Relaxed structures: Fm-3m ErSb(100) on Fm-3m RbH(100)

1 cell of ErSb(100) on 1 of RbH(100), with [01-1] along [011]; the film is strained by −2.6% and −2.6% in the plane and +0.6% along its normal. The learned potential PET-MAD placed the film on the substrate, for up to three pairs of terminations. DFT then relaxed up to 6 Å on each side of the interface, with the rest of the substrate held and the rest of the film rigid, and the same atoms of each slab alone.

The interface (4 Er, 7 H, 7 Rb and 4 Sb atoms), relaxed in r2SCAN+rVV10:
22
Lattice="4.2148 0 0 0 4.2148 0 0 0 44.8" pbc="T T F"
Rb 4.214 4.213 7.092
H 2.102 2.103 7.166
H 4.213 0.002 10.057
Rb 2.117 2.116 10.072
Rb 0 0 13.052
H 2.107 2.107 13.052
H 0 0 16.032
Rb 2.107 2.107 16.032
Rb 0 0 19.012
H 2.107 2.107 19.012
H 0.008 0.012 21.956
Rb 2.116 2.119 22.048
Rb 0.007 0.003 24.955
H 2.119 2.11 25.557
Sb 0.015 0.001 28.23
Er 2.123 2.108 28.18
Sb 2.124 2.107 31.301
Er 0.017 4.214 31.292
Sb 0.016 4.214 34.334
Er 2.125 2.106 34.431
Er 0.015 0.001 37.341
Sb 2.122 2.108 37.652

The strained slab of Fm-3m ErSb(100) alone (4 Er and 4 Sb atoms), relaxed in r2SCAN+rVV10:
8
Lattice="4.2148 0 0 0 4.2148 0 0 0 23.04" pbc="T T F"
Sb 0.025 0.003 6.766
Er 2.132 2.111 7.044
Er 0.025 0.002 9.927
Sb 2.133 2.11 10.043
Sb 0.025 0.001 13.023
Er 2.134 2.108 13.12
Er 0.024 0.003 16.029
Sb 2.132 2.11 16.341
